Relaxed structures: Cr4ZnGaS8

One point defect at a time was put into Cr4ZnGaS8: Zn-on-S antisite (next to 3 Cr and 1 Zn); Cr vacancy; Zn interstitial. The perfect cell has 28 atoms. Its lattice was held, and the atoms relaxed.

Cr4ZnGaS8 (I-4m2), spin-polarized, relaxed in r2SCAN:
{"group": "I-4m2", "cell": {"a": 7.078, "c": 10.01}, "sites": [["Cr", "8i", 0, 0.2533, 0.6266], ["Ga", "2c", 0, 0.5, 0.25], ["S", "8i", 0, 0.2325, 0.3837], ["S", "8i", 0, 0.268, 0.866], ["Zn", "2a", 0, 0, 0]]}

Cr4ZnGaS8 (started in I-4m2), spin-polarized, relaxed in PBEsol:
{"group": "F-43m", "cell": {"a": 9.853}, "sites": [["Cr", "16e", 0.1262, 0.1262, 0.3738], ["Ga", "4d", 0.25, 0.25, 0.75], ["S", "16e", 0.1143, 0.1143, 0.6143], ["S", "16e", 0.1352, 0.1352, 0.1352], ["Zn", "4a", 0, 0, 0]]}

A neutral Zn-on-S antisite (next to 3 Cr and 1 Zn) in Cr4ZnGaS8 (I-4m2), 28-atom cell, spin-polarized, relaxed in r2SCAN:
28
Lattice="-5.0052 0 5.0052 -5.0052 0 -5.0052 0 -10.0104 0" pbc="T T T"
Zn -4.859 -0.107 -4.859
S -3.838 -3.833 -3.838
Cr -3.738 -6.274 -3.738
Cr -6.272 -3.74 -3.727
S -3.607 -8.661 -3.607
S -6.343 -1.386 -3.628
Ga -2.5 -2.447 -2.5
S -6.315 -8.879 -1.31
Cr -3.858 -8.719 -1.27
S -3.656 -6.347 -1.346
Cr -1.281 -6.155 -1.281
Cr -8.733 -3.74 -1.267
S -6.34 -3.683 -1.335
S -8.633 -1.386 -1.338
Cr -6.282 -1.292 -1.277
Zn -1.243 -8.794 -1.243
S -3.849 -1.139 -1.156
S -1.145 -3.69 -1.145
Zn -4.999 -5.031 0.007
S -3.867 -8.854 1.138
Cr -6.276 -8.719 1.147
S -1.174 -6.17 1.144
S -6.161 -1.139 1.157
S -6.351 -6.347 1.35
S -3.657 -3.666 1.348
Cr -3.731 -1.272 1.274
Ga -2.56 -7.5 2.446
S -3.861 -6.17 3.831

A neutral Zn-on-S antisite (next to 3 Cr and 1 Zn) in Cr4ZnGaS8 (I-4m2), 28-atom cell, spin-polarized, relaxed in PBEsol:
28
Lattice="-4.9267 0 4.9267 -4.9267 0 -4.9267 0 -9.8534 0" pbc="T T T"
Zn -4.75 -0.189 -4.75
S -3.818 -3.795 -3.818
Cr -3.734 -6.159 -3.734
S -3.567 -8.501 -3.567
S -6.245 -1.385 -3.54
Ga -2.47 -2.433 -2.47
S -3.648 -6.214 -1.381
Cr -3.729 -8.512 -1.277
Cr -1.345 -6.138 -1.345
S -6.268 -3.601 -1.342
S -8.466 -1.385 -1.318
Zn -1.159 -8.681 -1.159
Cr -6.14 -1.245 -1.213
S -6.053 -8.723 -1.126
S -1.14 -3.799 -1.14
S -3.754 -1.059 -1.112
Zn -4.938 -4.89 -0.011
S -3.804 -8.697 1.122
S -1.173 -6.097 1.051
Cr -6.204 -8.512 1.198
Cr -1.258 -3.714 1.231
S -6.038 -1.059 1.173
S -6.307 -6.214 1.279
S -3.603 -3.588 1.323
Cr -3.661 -1.228 1.266
Ga -2.471 -7.393 2.455
Cr -3.695 -3.714 3.669
S -3.875 -6.097 3.754

A neutral Cr vacancy in Cr4ZnGaS8 (I-4m2), 28-atom cell, spin-polarized, relaxed in r2SCAN:
27
Lattice="-5.0052 0 5.0052 -5.0052 0 -5.0052 0 -10.0104 0" pbc="T T T"
Zn -4.989 -0.009 -4.989
S -6.141 -6.186 -3.841
S -3.809 -3.848 -3.809
S -3.666 -8.735 -3.666
Cr -6.225 -3.787 -3.705
Ga -2.547 -2.487 -2.547
S -1.372 -8.666 -1.372
Cr -3.781 -8.676 -1.336
S -3.633 -6.365 -1.293
Cr -1.277 -6.275 -1.277
S -6.313 -3.672 -1.308
Cr -6.274 -1.258 -1.269
S -6.226 -8.805 -1.221
Cr -8.71 -3.787 -1.219
S -1.162 -3.829 -1.162
S -3.841 -1.142 -1.152
S -8.846 -6.186 -1.136
Zn -4.926 -5.093 0.079
S -3.882 -8.859 1.124
Cr -6.341 -8.676 1.224
S -6.157 -1.142 1.165
Cr -3.731 -1.275 1.274
S -6.298 -6.365 1.372
S -3.622 -3.655 1.383
S -1.351 -1.369 1.352
Ga -2.616 -7.358 2.389
S -3.653 -1.369 3.654

A neutral Cr vacancy in Cr4ZnGaS8 (I-4m2), 28-atom cell, spin-polarized, relaxed in PBEsol:
27
Lattice="-4.9267 0 4.9267 -4.9267 0 -4.9267 0 -9.8534 0" pbc="T T T"
S -6.007 -6.085 -3.794
S -3.754 -3.83 -3.754
S -3.608 -8.592 -3.608
Cr -6.113 -3.738 -3.646
S -6.259 -1.36 -3.593
Ga -2.502 -2.44 -2.502
S -1.36 -8.525 -1.36
Cr -3.731 -8.529 -1.326
S -3.566 -6.268 -1.283
Cr -1.254 -6.172 -1.254
S -6.214 -3.609 -1.287
S -8.519 -1.36 -1.333
S -6.124 -8.67 -1.197
Cr -8.573 -3.738 -1.186
Cr -6.172 -1.232 -1.246
S -8.721 -6.085 -1.08
S -1.125 -3.784 -1.125
S -3.794 -1.097 -1.12
Zn 0 -0.021 0
Zn -4.852 -4.995 0.075
S -3.843 -8.732 1.083
S -6.047 -1.097 1.132
Cr -6.252 -8.529 1.195
Cr -3.674 -1.255 1.253
S -6.209 -6.268 1.361
S -3.553 -3.598 1.374
Ga -2.584 -7.241 2.342

A neutral Zn interstitial in Cr4ZnGaS8 (I-4m2), 28-atom cell, spin-polarized, relaxed in r2SCAN:
29
Lattice="-5.0052 0 5.0052 -5.0052 0 -5.0052 0 -10.0104 0" pbc="T T T"
Zn -3.517 -3.522 -1.743
S -3.685 -6.272 -1.404
S -6.297 -3.663 -1.402
Cr -3.734 -8.714 -1.325
Cr -6.268 -1.249 -1.334
S -6.162 -8.836 -1.24
S -1.227 -3.871 -1.207
S -3.849 -1.218 -1.208
Zn -9.959 -9.995 0.012
Zn -5.06 -5.026 0.031
S -6.135 -1.115 1.048
S -3.823 -8.826 1.094
S -1.193 -6.205 1.098
S -8.898 -3.899 1.058
Cr -6.241 -8.731 1.181
Cr -8.787 -6.283 1.177
Cr -1.265 -3.792 1.192
Cr -3.742 -1.228 1.194
S -8.636 -8.662 1.296
S -6.388 -6.348 1.3
S -3.672 -3.645 1.278
S -1.33 -1.368 1.301
Ga -2.511 -7.519 2.451
Ga -6.435 -1.424 3.353
S -6.327 -8.663 3.605
S -3.638 -1.34 3.604
Cr -6.284 -6.29 3.686
Cr -3.729 -3.76 3.67
S -3.858 -6.19 3.762

A neutral Zn interstitial in Cr4ZnGaS8 (I-4m2), 28-atom cell, spin-polarized, relaxed in PBEsol:
29
Lattice="-4.9267 0 4.9267 -4.9267 0 -4.9267 0 -9.8534 0" pbc="T T T"
Zn -3.457 -3.431 -1.707
S -3.604 -6.23 -1.398
S -6.246 -3.597 -1.395
Cr -3.673 -8.59 -1.299
Cr -6.182 -1.229 -1.32
S -6.038 -8.718 -1.198
S -1.186 -3.832 -1.17
S -3.813 -1.15 -1.167
Zn -9.794 -9.83 0.029
Zn -4.968 -4.942 -0.007
S -8.761 -3.837 1.038
S -6.05 -1.099 1.017
S -3.777 -8.703 1.063
S -1.147 -6.091 1.062
Cr -6.136 -8.6 1.164
Cr -8.639 -6.182 1.16
Cr -1.247 -3.734 1.175
Cr -3.697 -1.202 1.18
S -8.479 -8.516 1.293
S -6.284 -6.256 1.278
S -3.61 -3.575 1.257
S -1.328 -1.355 1.272
Ga -2.462 -7.395 2.42
Ga -6.333 -1.413 3.303
S -6.236 -8.532 3.54
S -3.59 -1.331 3.543
Cr -6.173 -6.199 3.625
Cr -3.687 -3.699 3.612
S -3.812 -6.068 3.726
